Relaxed structures: Cmcm Gd3NbO7(100) on I-42d CuAlS2(110)

1 cell of Gd3NbO7(100) on 2 of CuAlS2(110), with [001] along [1-10]; the film is strained by −0.7% and −0.9% in the plane and +1.4% along its normal. The learned potential PET-MAD placed the film on the substrate, for up to three pairs of terminations. DFT then relaxed up to 6 Å on each side of the interface, with the rest of the substrate held and the rest of the film rigid, and the same atoms of each slab alone.

The interface (20 Al, 20 Cu, 30 Gd, 10 Nb, 70 O and 40 S atoms), relaxed in r2SCAN+rVV10:
190
Lattice="4.3384 6.0726 0 -8.5 6.0726 0 0 0 51.2" pbc="T T F"
S -7.418 5.329 6.802
S -0.998 5.329 6.802
S -3.199 2.352 7.175
S -5.279 8.424 7.175
Al -1.331 3.421 7.723
Cu -5.635 6.247 7.713
Cu 0.784 6.247 7.713
Al -3.411 9.493 7.723
Cu -1.886 5.835 8.823
Cu -3.966 11.908 8.823
S 0.036 2.184 8.983
Al 2.129 3.019 9.004
S -2.045 8.257 8.983
Al 0.048 9.092 9.004
S -4.165 5.283 9.075
S 2.254 5.283 9.075
Cu -1.04 3.022 10.829
Cu -3.121 9.095 10.829
S -7.402 5.323 10.899
S -0.983 5.323 10.899
Al -5.267 6.083 10.87
Al 1.153 6.083 10.87
S -5.289 8.342 10.87
S 1.13 8.342 10.87
Al 0 0 12.742
Cu -4.25 3.036 12.742
Cu 2.169 3.036 12.742
S -4.214 5.333 12.718
S 2.205 5.333 12.718
Al -2.081 6.073 12.742
S 0.008 2.257 12.767
S -2.073 8.33 12.767
S -3.173 2.297 14.633
Al -1.04 3.036 14.608
S -1.033 5.293 14.584
Cu -5.29 6.073 14.608
Cu 1.129 6.073 14.608
S -5.254 8.37 14.633
Al -3.121 9.109 14.608
S -3.114 11.366 14.584
S 0.036 2.297 16.449
S -2.045 8.37 16.449
Cu 0 0 16.474
Al -4.25 3.036 16.474
Al 2.169 3.036 16.474
S -4.242 5.293 16.498
S 2.177 5.293 16.498
Cu -2.081 6.073 16.474
Cu -1.04 3.036 18.34
Al -5.29 6.073 18.34
Al 1.129 6.073 18.34
S -5.283 8.33 18.315
S 1.136 8.33 18.315
Cu -3.121 9.109 18.34
S -7.423 5.333 18.364
S -1.004 5.333 18.364
S -4.176 5.291 20.136
Al 0.001 0.007 20.197
Cu 2.136 3.029 20.195
S 2.211 5.323 20.158
Al -2.067 6.074 20.213
S -2.072 8.33 20.233
Cu 0.099 9.067 20.245
S -0.028 2.268 20.262
S -7.364 5.274 21.99
Cu -5.236 6.089 21.971
Cu 1.122 6.11 22.018
Al -1.061 3.036 22.141
S -1.008 5.303 22.069
S -5.267 8.354 22.08
Al -3.129 9.072 22.09
S -3.217 2.313 22.202
Cu -0.099 0.345 23.443
S -4.237 5.297 23.84
S 2.341 5.324 23.754
Al 2.153 3.129 23.898
S -0.018 2.465 24.049
Al -4.335 3.128 24.021
Cu -2.068 6.022 23.954
S -2.122 8.367 23.99
O -5.661 8.755 25.407
O 0.641 8.652 25.59
Gd 0.793 6.332 25.65
Gd -4.413 7.059 25.8
O -1.248 5.568 25.877
O -2.782 7.703 27.138
O 2.03 5.506 27.209
O -3.506 5.002 27.302
O -5.94 6.689 27.328
Nb -3.932 3.109 27.521
Nb -1.837 6.136 27.619
O -0.162 7.251 27.634
Gd -6.198 9.268 27.575
O 0.26 2.289 27.684
Gd -8.17 6.14 27.784
O -4.167 10.069 27.835
O -0.972 9.69 28.64
O -2.686 2.591 28.742
O -0.859 5.152 28.988
Gd -4.912 5.899 29.197
Gd 1.219 6.226 29.222
Gd -3.058 8.97 29.315
O -2.805 6.697 29.378
Gd -0.563 2.968 29.542
O 1.538 4.066 29.825
O -7.051 5.577 29.805
O 3.38 6.618 29.776
O -5.268 8.085 29.771
O -1.887 8.487 31.233
Nb -6.08 9.074 31.241
O -4.423 10.176 31.235
O 0.748 1.918 31.266
O -1.827 3.693 31.275
O -4.138 5.251 31.287
Nb -8.259 6.016 31.263
Gd -1.873 6.038 31.28
O 0.357 6.802 31.255
Gd -4.04 3.017 31.555
O 1.498 3.982 32.72
O -7.067 5.467 32.712
O 3.381 6.624 32.719
O -5.185 8.111 32.714
Gd -0.659 2.913 33.003
Gd -3.032 9.184 33.001
Gd -4.909 5.95 33.265
Gd 1.218 6.146 33.269
O -2.817 2.433 33.556
O -0.936 5.073 33.557
O -2.755 7.022 33.554
O -0.869 9.665 33.554
O 0.229 2.289 35.017
Nb -4.016 3.014 35.017
O -3.506 4.955 35.02
O 2.325 5.402 35.018
Gd -8.267 6.046 35.017
Nb -1.846 6.051 35.017
O -6.014 6.694 35.017
O -0.189 7.147 35.014
Gd -6.095 9.08 35.015
O -3.919 9.805 35.018
O -2.817 2.431 36.477
O -0.935 5.075 36.479
O -2.752 7.019 36.485
O -0.869 9.66 36.484
Gd -4.909 5.949 36.768
Gd 1.218 6.148 36.766
Gd -0.659 2.914 37.03
Gd -3.032 9.183 37.034
O 1.495 3.986 37.319
O -7.067 5.469 37.321
O 3.381 6.629 37.319
O -5.186 8.109 37.322
O 0.744 1.919 38.786
Gd -4.016 3.01 38.782
O -1.764 3.658 38.782
O -4.021 5.325 38.782
Gd -1.845 6.044 38.78
Nb -8.266 6.05 38.782
O 0.331 6.769 38.783
O -1.925 8.438 38.783
Nb -6.096 9.087 38.782
O -4.44 10.184 38.779
O 1.542 4.028 40.212
O -7.001 5.57 40.227
O 3.346 6.507 40.241
O -5.204 8.107 40.253
Gd -3.003 9.325 40.508
Gd -0.76 2.805 40.569
O -2.951 2.358 40.83
Gd -4.904 5.925 40.754
Gd 1.21 6.164 40.805
O -0.854 9.692 40.998
O -2.731 7.111 41.053
O -0.912 5.045 41.165
Gd -6.079 9.176 42.136
O 0.489 2.137 42.157
O -3.467 4.974 42.314
O -4.003 9.901 42.302
Nb -1.838 6.193 42.381
Nb -3.996 2.993 42.49
Gd -8.08 6.048 42.539
O 2.102 5.332 42.693
O -0.143 7.124 42.664
O -5.751 6.656 42.816
O -2.418 2.65 43.464
O -5.027 3.63 43.957
Gd -4.494 5.663 44.142
O -2.439 6.391 44.154
Gd 2.053 6.732 44.259
O -0.339 0.337 44.514

The strained slab of Cmcm Gd3NbO7(100) alone (30 Gd, 10 Nb and 70 O atoms), relaxed in r2SCAN+rVV10:
110
Lattice="4.3384 6.0726 0 -8.5 6.0726 0 0 0 32" pbc="T T F"
O -5.559 8.683 6.353
Gd -4.633 6.909 6.633
O -3.53 2.579 6.747
Gd 0.828 6.45 6.749
O -0.968 5.308 6.999
O -2.751 7.475 7.535
O 2.184 5.617 8.131
O -3.516 4.992 8.295
O -5.984 6.659 8.258
Gd -6.193 9.216 8.373
Nb -3.922 3.087 8.519
Nb -1.863 6.1 8.471
O 0.229 2.269 8.62
O -0.165 7.206 8.612
Gd -8.249 6.112 8.82
O -4.184 10.023 8.783
O -1.117 9.712 9.425
O -2.807 2.586 9.919
O -0.924 5.172 10.01
Gd -4.91 5.904 10.133
Gd 1.195 6.203 10.221
O -2.821 6.859 10.16
Gd -3.101 9.089 10.382
Gd -0.587 2.986 10.487
O 1.533 4.058 10.785
O -7.053 5.566 10.771
O 3.366 6.602 10.762
O -5.279 8.061 10.76
Gd -1.867 6.061 12.118
O 0.738 1.924 12.222
O -4.108 5.273 12.194
Nb -8.248 6.04 12.249
O 0.373 6.797 12.221
O -1.85 8.491 12.195
Nb -6.08 9.079 12.197
O -4.409 10.176 12.196
O -1.792 3.718 12.261
Gd -3.98 3.015 12.495
O 1.513 3.985 13.684
O -7.052 5.47 13.675
O 3.396 6.626 13.682
O -5.17 8.114 13.677
Gd -0.644 2.915 13.966
Gd -3.017 9.187 13.964
Gd -4.894 5.952 14.228
Gd 1.233 6.149 14.232
O -2.802 2.435 14.519
O -0.921 5.075 14.52
O -2.74 7.024 14.518
O -0.854 9.667 14.517
O 0.244 2.292 15.98
Nb -4.001 3.017 15.981
O -3.491 4.958 15.984
O 2.34 5.404 15.981
Gd -8.252 6.049 15.98
Nb -1.831 6.053 15.98
O -5.999 6.696 15.98
O -0.174 7.15 15.978
Gd -6.08 9.083 15.978
O -3.904 9.807 15.981
O -2.802 2.433 17.44
O -0.92 5.077 17.442
O -2.737 7.021 17.449
O -0.854 9.662 17.447
Gd -4.894 5.951 17.731
Gd 1.233 6.15 17.729
Gd -0.644 2.916 17.993
Gd -3.017 9.185 17.998
O 1.51 3.988 18.283
O -7.052 5.471 18.284
O 3.396 6.631 18.282
O -5.17 8.111 18.285
O 0.759 1.921 19.749
Gd -4.002 3.012 19.745
O -1.749 3.66 19.745
O -4.006 5.328 19.745
Gd -1.83 6.046 19.743
Nb -8.251 6.053 19.746
O 0.346 6.771 19.747
O -1.91 8.441 19.747
Nb -6.081 9.09 19.745
O -4.425 10.186 19.743
O 1.557 4.031 21.175
O -6.986 5.572 21.191
O 3.361 6.51 21.204
O -5.189 8.109 21.216
Gd -0.745 2.807 21.533
Gd -2.988 9.327 21.472
Gd -4.889 5.928 21.718
O -2.936 2.36 21.793
Gd 1.224 6.167 21.769
O -2.716 7.114 22.017
O -0.839 9.694 21.961
O -0.897 5.047 22.129
O 0.504 2.139 23.12
Gd -6.064 9.179 23.1
O -3.452 4.977 23.277
Nb -1.823 6.195 23.344
O -3.988 9.903 23.266
Nb -3.981 2.995 23.453
Gd -8.065 6.05 23.502
O -0.128 7.127 23.628
O 2.117 5.335 23.656
O -5.736 6.659 23.78
O -2.403 2.652 24.428
O -5.012 3.632 24.92
Gd -4.479 5.666 25.105
O -2.424 6.394 25.118
Gd 2.068 6.734 25.222
O -0.324 0.339 25.477

The interface (20 Al, 20 Cu, 30 Gd, 10 Nb, 70 O and 40 S atoms), relaxed in r2SCAN+rVV10:
190
Lattice="4.3384 6.0726 0 -8.5 6.0726 0 0 0 50.4" pbc="T T F"
S -7.418 5.329 6.609
S -0.998 5.329 6.609
S -3.199 2.352 6.982
S -5.279 8.424 6.982
Al -1.331 3.421 7.53
Cu -5.635 6.247 7.52
Cu 0.784 6.247 7.52
Al -3.411 9.493 7.53
Cu -1.886 5.835 8.63
Cu -3.966 11.908 8.63
S 0.036 2.184 8.79
Al 2.129 3.019 8.811
S -2.045 8.257 8.79
Al 0.048 9.092 8.811
S -4.165 5.283 8.882
S 2.254 5.283 8.882
Cu -1.04 3.022 10.636
Cu -3.121 9.095 10.636
S -7.402 5.323 10.706
S -0.983 5.323 10.706
Al -5.267 6.083 10.677
Al 1.153 6.083 10.677
S -5.289 8.342 10.677
S 1.13 8.342 10.677
Al 0 0 12.549
Cu -4.25 3.036 12.549
Cu 2.169 3.036 12.549
S -4.214 5.333 12.525
S 2.205 5.333 12.525
Al -2.081 6.073 12.549
S 0.008 2.257 12.574
S -2.073 8.33 12.574
S -3.173 2.297 14.44
Al -1.04 3.036 14.415
S -1.033 5.293 14.39
Cu -5.29 6.073 14.415
Cu 1.129 6.073 14.415
S -5.254 8.37 14.44
Al -3.121 9.109 14.415
S -3.114 11.366 14.39
Cu 0 0 16.281
S 0.036 2.297 16.256
Al -4.25 3.036 16.281
Al 2.169 3.036 16.281
S -4.242 5.293 16.305
S 2.177 5.293 16.305
Cu -2.081 6.073 16.281
S -2.045 8.37 16.256
Cu -1.04 3.036 18.147
Al -5.29 6.073 18.147
Al 1.129 6.073 18.147
S -5.283 8.33 18.122
S 1.136 8.33 18.122
Cu -3.121 9.109 18.147
S -7.423 5.333 18.171
S -1.004 5.333 18.171
S -4.142 5.223 19.888
Al -0.007 0.043 19.97
Cu 2.092 3.032 20.031
S 2.213 5.336 19.988
S -2.028 8.304 19.994
S -0.062 2.293 20.082
Al -2.035 6.044 20.064
Cu 0.192 8.966 20.182
Cu -5.361 6.12 21.56
S -7.447 5.327 21.787
S -5.185 8.37 21.823
Al -3.035 9.133 21.826
S -0.966 5.215 21.943
Al -1.247 2.927 21.977
Cu 1.271 5.913 22.057
S 1.068 8.206 22.151
Al 1.729 3.499 22.78
Cu -0.299 0.224 23.282
S -4.14 5.483 23.33
S -2.125 8.403 23.676
S 0.075 2.37 23.779
Cu -2.011 6.03 23.828
S 2.315 5.178 24.087
Al -5.015 3.847 24.461
Gd 0.504 6.968 25.381
O -3.77 3.104 25.479
Gd -5.017 6.865 25.545
O -1.464 6.038 25.777
O -5.735 4.691 25.852
O -3.398 8.096 26.387
O 1.733 6.318 27.026
O -6.419 7.559 27.034
Nb -4.515 3.853 27.286
O -3.904 5.737 27.266
Nb -2.298 6.921 27.301
O -0.673 8.011 27.354
O -0.12 3.095 27.468
Gd 1.944 3.901 27.523
O -4.511 10.809 27.527
Gd -0.205 0.863 27.552
O -3.132 3.315 28.446
O -5.65 4.365 28.728
O -1.352 6.004 28.859
Gd -5.329 6.746 28.984
Gd 0.738 7.061 28.968
O -3.237 7.711 28.99
Gd -3.493 9.946 29.227
Gd -1.091 3.812 29.257
O -1.423 1.337 29.55
O 1.117 4.875 29.547
O -5.719 8.932 29.537
O -7.504 6.409 29.56
Gd -2.309 6.884 30.937
Nb -0.227 0.813 31.033
O 0.277 2.771 31.014
Nb 1.942 3.856 31.03
O -2.299 4.511 31.037
O -4.559 6.153 31.024
O -0.073 7.654 31.006
O -4.876 11.017 30.999
O -2.357 9.264 31.064
Gd -4.516 3.87 31.243
O -1.424 1.401 32.483
O 1.031 4.832 32.485
O -7.534 6.317 32.476
O -5.652 8.961 32.478
Gd -1.126 3.763 32.767
Gd -3.499 10.034 32.765
Gd -5.375 6.8 33.029
Gd 0.751 6.996 33.033
O -3.284 3.283 33.32
O -5.674 4.442 33.318
O -1.402 5.923 33.321
O -3.221 7.872 33.318
Gd -0.233 0.824 34.781
O -0.238 3.139 34.781
Nb -4.482 3.864 34.782
Gd 1.938 3.858 34.779
O -3.973 5.805 34.785
O 1.858 6.252 34.782
Nb -2.313 6.901 34.781
O -6.481 7.544 34.781
O -0.656 7.997 34.779
O -4.385 10.655 34.782
O -3.284 3.281 36.241
O -5.674 4.437 36.248
O -1.401 5.925 36.243
O -3.219 7.869 36.25
Gd -5.376 6.799 36.532
Gd 0.751 6.998 36.53
Gd -1.126 3.764 36.794
Gd -3.499 10.033 36.798
O -1.424 1.406 37.083
O 1.029 4.836 37.083
O -7.534 6.319 37.085
O -5.652 8.959 37.086
Nb -0.232 0.828 38.547
O 0.277 2.769 38.55
Gd -4.483 3.86 38.546
Nb 1.937 3.865 38.546
O -2.231 4.508 38.546
O -4.488 6.175 38.546
Gd -2.312 6.894 38.544
O -0.135 7.618 38.547
O -2.392 9.288 38.547
O -4.906 11.033 38.544
O -1.465 1.283 40.018
O 1.099 4.878 40.019
O -7.498 6.439 40.016
O -5.725 8.92 40.018
Gd -1.214 3.817 40.349
Gd -3.406 9.977 40.352
Gd -5.299 6.744 40.515
Gd 0.675 7.053 40.516
O -3.322 3.266 40.748
O -1.379 5.99 40.74
O -3.242 7.802 40.735
O -5.638 4.459 40.753
Gd -0.232 0.825 41.887
Gd 1.938 3.863 41.884
O -0.08 3.01 42.026
O -4.539 10.784 42.029
O -3.927 5.763 42.21
O -0.7 8.042 42.21
Nb -4.473 3.865 42.357
Nb -2.31 6.901 42.353
O 1.759 6.278 42.531
O -6.383 7.509 42.532
O -3.273 3.162 43.644
O -1.269 5.986 43.644
O -3.355 7.807 43.648
O -5.665 4.552 43.663
Gd -5.117 6.609 43.872
Gd 0.492 7.185 43.87

The strained slab of Cmcm Gd3NbO7(100) alone (30 Gd, 10 Nb and 70 O atoms), relaxed in r2SCAN+rVV10:
110
Lattice="4.3384 6.0726 0 -8.5 6.0726 0 0 0 32" pbc="T T F"
Gd -5.11 6.587 6.822
Gd 0.526 7.152 6.823
O -3.248 3.159 7.088
O -5.666 4.504 7.079
O -1.262 5.945 7.082
O -3.321 7.792 7.079
O 1.795 6.241 8.198
O -6.381 7.497 8.197
Nb -4.461 3.833 8.378
Nb -2.293 6.87 8.373
O -3.913 5.735 8.505
O -0.673 8.006 8.505
O -0.098 3.008 8.67
O -4.487 10.731 8.669
Gd -0.212 0.797 8.855
Gd 1.958 3.833 8.852
O -3.312 3.255 9.999
O -5.614 4.412 9.995
O -1.374 5.967 9.997
O -3.211 7.773 9.996
Gd -5.289 6.716 10.221
Gd 0.703 7.023 10.221
Gd -1.177 3.777 10.429
Gd -3.409 9.962 10.429
O -1.436 1.26 10.756
O 1.119 4.839 10.755
O -7.488 6.408 10.755
O -5.704 8.901 10.753
Gd -2.292 6.869 12.146
O 0.279 2.741 12.201
Gd -4.461 3.833 12.165
O -4.505 6.16 12.211
O -0.078 7.577 12.214
O -4.867 10.996 12.2
Nb -0.214 0.794 12.262
Nb 1.954 3.831 12.255
O -2.234 4.534 12.252
O -2.35 9.206 12.251
O -1.405 1.372 13.686
O 1.051 4.804 13.688
O -7.514 6.289 13.679
O -5.632 8.932 13.681
Gd -1.106 3.734 13.97
Gd -3.479 10.005 13.968
Gd -5.356 6.771 14.232
Gd 0.771 6.968 14.236
O -3.264 3.254 14.523
O -5.654 4.414 14.521
O -1.382 5.894 14.524
O -3.201 7.843 14.521
Gd -0.213 0.795 15.984
O -0.218 3.11 15.984
Nb -4.462 3.835 15.984
Gd 1.958 3.829 15.982
O -3.953 5.776 15.988
O 1.878 6.223 15.985
Nb -2.293 6.872 15.984
O -6.461 7.515 15.984
O -0.636 7.968 15.982
O -4.365 10.626 15.985
O -3.264 3.252 17.444
O -1.382 5.896 17.446
O -5.654 4.409 17.451
O -3.199 7.84 17.453
Gd -5.356 6.77 17.735
Gd 0.771 6.969 17.733
Gd -1.106 3.735 17.997
Gd -3.479 10.004 18.001
O -1.404 1.377 18.286
O 1.049 4.807 18.286
O -7.514 6.29 18.288
O -5.632 8.93 18.289
Nb -0.212 0.799 19.75
Gd -4.463 3.831 19.749
Nb 1.957 3.836 19.749
O -2.211 4.479 19.749
O -4.468 6.147 19.749
Gd -2.292 6.865 19.747
O -4.886 11.005 19.747
O 0.297 2.74 19.753
O -0.116 7.59 19.75
O -2.372 9.259 19.75
O -1.446 1.255 21.221
O 1.119 4.849 21.222
O -7.478 6.41 21.219
O -5.705 8.892 21.221
Gd -1.194 3.788 21.552
Gd -3.387 9.948 21.554
Gd -5.279 6.715 21.718
Gd 0.695 7.025 21.719
O -1.36 5.962 21.943
O -3.222 7.773 21.938
O -3.303 3.238 21.951
O -5.618 4.43 21.956
Gd -0.212 0.796 23.09
Gd 1.958 3.834 23.087
O -0.06 2.982 23.229
O -4.519 10.755 23.232
O -3.907 5.734 23.413
O -0.68 8.013 23.413
Nb -4.453 3.837 23.56
Nb -2.29 6.872 23.556
O 1.779 6.249 23.734
O -6.364 7.481 23.734
O -3.253 3.133 24.847
O -1.249 5.958 24.847
O -5.645 4.523 24.866
O -3.335 7.778 24.851
Gd -5.097 6.58 25.075
Gd 0.512 7.157 25.073

The interface (20 Al, 20 Cu, 30 Gd, 10 Nb, 70 O and 40 S atoms), relaxed in r2SCAN+rVV10:
190
Lattice="4.3384 6.0726 0 -8.5 6.0726 0 0 0 50.4" pbc="T T F"
S -7.418 5.329 6.585
S -0.998 5.329 6.585
S -3.199 2.352 6.958
S -5.279 8.424 6.958
Al -1.331 3.421 7.506
Cu -5.635 6.247 7.496
Cu 0.784 6.247 7.496
Al -3.411 9.493 7.506
Cu -1.886 5.835 8.606
Cu -3.966 11.908 8.606
S 0.036 2.184 8.766
Al 2.129 3.019 8.787
S -2.045 8.257 8.766
Al 0.048 9.092 8.787
S -4.165 5.283 8.858
S 2.254 5.283 8.858
Cu -1.04 3.022 10.612
Cu -3.121 9.095 10.612
S -7.402 5.323 10.682
S -0.983 5.323 10.682
Al -5.267 6.083 10.653
Al 1.153 6.083 10.653
S -5.289 8.342 10.653
S 1.13 8.342 10.653
Al 0 0 12.525
S 0.008 2.257 12.55
Cu -4.25 3.036 12.525
Cu 2.169 3.036 12.525
S -4.214 5.333 12.501
S 2.205 5.333 12.501
Al -2.081 6.073 12.525
S -2.073 8.33 12.55
S -3.173 2.297 14.416
Al -1.04 3.036 14.391
S -1.033 5.293 14.366
Cu -5.29 6.073 14.391
Cu 1.129 6.073 14.391
S -5.254 8.37 14.416
Al -3.121 9.109 14.391
S -3.114 11.366 14.366
S 0.036 2.297 16.232
S -2.045 8.37 16.232
Cu 0 0 16.257
Al -4.25 3.036 16.257
Al 2.169 3.036 16.257
S -4.242 5.293 16.281
S 2.177 5.293 16.281
Cu -2.081 6.073 16.257
Cu -1.04 3.036 18.122
S -7.423 5.333 18.147
S -1.004 5.333 18.147
Al -5.29 6.073 18.122
Al 1.129 6.073 18.122
S -5.283 8.33 18.098
S 1.136 8.33 18.098
Cu -3.121 9.109 18.122
S 2.26 5.279 19.912
Al -2.101 6.083 19.948
S 0.079 2.256 19.96
Cu -4.278 3.065 19.978
S -4.237 5.359 19.994
Al -8.454 6.069 20.039
S -2.072 8.333 19.981
Cu -6.188 9.025 20.175
Cu 1.06 6.063 21.67
S -3.162 2.279 21.808
Al -1.007 3.021 21.78
S -1.068 5.299 21.788
Al -3.259 9.011 21.78
S -3.041 11.29 21.908
Cu -5.122 5.973 22.117
S -5.27 8.281 22.131
Al -4.542 3.61 22.911
Cu -2.509 6.183 23.255
S 2.13 5.305 23.476
S -0.132 2.149 23.562
S -1.94 8.391 23.657
Cu -4.208 12.063 23.715
S -4.286 5.329 24.208
Al 1.221 3.578 24.501
Gd -4.007 9.621 25.348
Gd 0.671 6.593 25.502
O -6.065 9.136 25.669
O 0.223 4.366 25.764
O -4.163 11.707 25.834
O -1.933 1.713 26.063
O -0.635 7.382 27.036
O -2.936 9.041 27.128
Nb -0.843 0.705 27.159
O -5.048 6.01 27.193
O 1.82 5.63 27.292
O 0.639 1.909 27.367
Nb 1.285 3.712 27.365
Gd -4.967 3.804 27.497
O -2.877 4.445 27.46
Gd -2.914 6.631 27.566
O -5.766 9.194 28.402
O -4.032 11.868 28.74
Gd -6.277 6.865 28.772
O -1.734 1.504 28.87
O 0.25 4.242 28.876
Gd 0.502 6.619 28.984
Gd -3.738 9.706 29.224
Gd -1.961 3.704 29.27
O -5.932 4.654 29.493
O -1.682 6.205 29.54
O -4.076 7.277 29.52
O 0.152 8.801 29.515
Gd -0.77 0.627 30.825
O -7.044 7.464 30.929
Nb -5.062 3.703 31.011
O -3.393 4.789 30.983
O 1.324 5.999 31.006
Nb -2.905 6.732 31.011
O -2.371 8.666 30.992
O -4.92 10.384 30.956
O -0.85 2.969 31.063
Gd 1.322 3.688 31.177
O -5.979 4.671 32.447
O -4.097 7.315 32.445
O -1.706 6.159 32.452
O 0.177 8.8 32.453
Gd -2.004 3.797 32.736
Gd -3.793 9.671 32.734
Gd 0.457 6.636 33.002
Gd -6.255 6.832 32.998
O -1.728 1.637 33.29
O 0.154 4.277 33.289
O -5.956 9.19 33.287
O -4.07 11.833 33.287
Nb -0.817 0.658 34.75
Gd -5.068 3.702 34.748
O -2.892 4.42 34.75
O 1.864 5.635 34.748
O -5.149 6.088 34.75
Gd -2.897 6.736 34.75
O 0.843 1.754 34.754
Nb 1.352 3.696 34.75
O -0.65 7.38 34.751
O -2.906 9.05 34.751
O -1.729 1.635 36.212
O 0.153 4.279 36.21
O -5.956 9.195 36.217
O -4.073 11.836 36.219
Gd 0.457 6.634 36.499
Gd -6.255 6.833 36.501
Gd -2.005 3.796 36.763
Gd -3.793 9.672 36.767
O -5.978 4.673 37.055
O -1.706 6.153 37.052
O -4.096 7.313 37.054
O 0.18 8.796 37.052
Gd -0.818 0.665 38.513
O -0.899 3.052 38.515
Nb -5.067 3.695 38.515
Gd 1.353 3.7 38.515
O -3.407 4.791 38.519
O 1.344 6.014 38.516
Nb -2.898 6.732 38.515
O -7.142 7.457 38.515
O -2.386 8.671 38.513
O -4.9 10.416 38.516
O -5.922 4.68 39.992
O -1.678 6.211 39.98
O -4.108 7.219 39.989
O 0.164 8.787 39.98
Gd -1.901 3.731 40.254
Gd -3.879 9.724 40.273
Gd -6.303 6.87 40.476
Gd 0.544 6.571 40.672
O -5.989 9.153 40.684
O -4.029 11.906 40.664
O -1.732 1.583 40.751
O 0.185 4.27 40.759
Gd -2.796 6.832 41.861
Gd -0.79 9.639 41.857
O -2.839 8.979 42.011
O 0.888 1.732 42.16
O 2.027 5.506 42.164
Nb 1.47 3.682 42.309
O -2.893 4.428 42.277
Nb 3.578 6.614 42.301
O -0.69 7.454 42.298
O -5.142 6.057 42.501
O -1.609 1.704 43.59
O 0.084 4.122 43.584
O -5.883 9.04 43.618
O -3.862 11.821 43.588
Gd -6.446 6.976 43.804
Gd -1.836 3.666 43.914

The strained slab of Cmcm Gd3NbO7(100) alone (30 Gd, 10 Nb and 70 O atoms), relaxed in r2SCAN+rVV10:
110
Lattice="4.3384 6.0726 0 -8.5 6.0726 0 0 0 32" pbc="T T F"
O 1.789 3.872 6.758
Gd 0.832 6.106 6.845
O 2.649 7.251 6.931
Gd -4.733 8.895 7.327
O -4.163 11.097 7.639
O -0.552 4.557 7.959
O -4.796 6.781 7.996
O -0.419 7.331 8.171
O 0.755 1.713 8.394
Nb 3.58 6.506 8.405
Nb 0.96 3.613 8.5
O -2.816 8.83 8.482
O 1.829 5.523 8.691
O -3.142 4.416 8.787
Gd -2.699 6.54 8.783
Gd -0.643 9.471 8.826
O -5.665 9.126 9.298
O -1.669 1.489 9.998
Gd -6.158 6.87 9.956
O -3.905 11.939 10.158
Gd 0.612 6.482 10.301
Gd -1.844 3.666 10.424
O 0.469 4.054 10.351
Gd -3.736 9.745 10.41
O -5.828 4.616 10.624
O -4.017 7.177 10.729
O -1.585 6.137 10.783
O 0.168 8.659 10.803
Gd -0.694 0.625 12.079
O -6.929 7.468 12.123
Nb -5.005 3.691 12.23
O -3.353 4.76 12.186
Nb -2.864 6.728 12.229
O -2.353 8.665 12.181
O -4.912 10.305 12.168
O -0.874 2.907 12.289
O 1.434 5.99 12.287
Gd 1.352 3.656 12.448
O -5.943 4.647 13.669
O -1.67 6.135 13.674
O -4.061 7.291 13.667
O 0.212 8.776 13.676
Gd -1.969 3.773 13.958
Gd -3.757 9.647 13.956
Gd 0.493 6.612 14.224
Gd -6.219 6.808 14.22
O -1.692 1.613 14.512
O 0.189 4.253 14.511
O -5.921 9.166 14.509
O -4.035 11.809 14.509
Nb -0.781 0.635 15.972
O 0.878 1.731 15.976
Gd -5.033 3.678 15.97
Nb 1.388 3.672 15.973
O -2.857 4.396 15.972
O 1.9 5.611 15.97
O -5.114 6.064 15.972
Gd -2.861 6.712 15.972
O -0.614 7.356 15.973
O -2.871 9.026 15.973
O -1.693 1.611 17.434
O 0.189 4.255 17.432
O -5.92 9.171 17.439
O -4.038 11.812 17.441
Gd 0.493 6.611 17.721
Gd -6.219 6.809 17.723
Gd -1.969 3.772 17.985
Gd -3.757 9.648 17.99
O -5.942 4.649 18.277
O -1.671 6.13 18.274
O -4.061 7.289 18.276
O 0.215 8.773 18.274
Gd -0.783 0.642 19.735
O -0.864 3.028 19.737
Nb -5.032 3.671 19.737
Gd 1.389 3.676 19.737
O -3.372 4.767 19.741
O 1.379 5.99 19.738
Nb -2.862 6.708 19.738
O -7.107 7.433 19.737
O -2.35 8.647 19.735
O -4.864 10.393 19.738
O -5.887 4.656 21.214
O -1.643 6.188 21.202
O -4.073 7.195 21.211
O 0.2 8.763 21.202
Gd -1.865 3.707 21.476
Gd -3.844 9.7 21.495
Gd -6.268 6.847 21.699
Gd 0.579 6.547 21.894
O -5.954 9.129 21.907
O -3.994 11.883 21.886
O -1.696 1.559 21.973
O 0.22 4.247 21.981
Gd -2.76 6.808 23.083
Gd -0.754 9.616 23.079
O -2.804 8.956 23.233
O 0.924 1.708 23.382
O 2.062 5.482 23.387
Nb -0.725 0.518 23.524
Nb 1.506 3.658 23.531
O -2.857 4.405 23.499
O -0.654 7.43 23.52
O -5.107 6.033 23.723
O -1.573 1.681 24.813
O 0.12 4.098 24.806
O -5.847 9.016 24.84
O -3.826 11.797 24.811
Gd -6.41 6.952 25.026
Gd -1.8 3.642 25.136
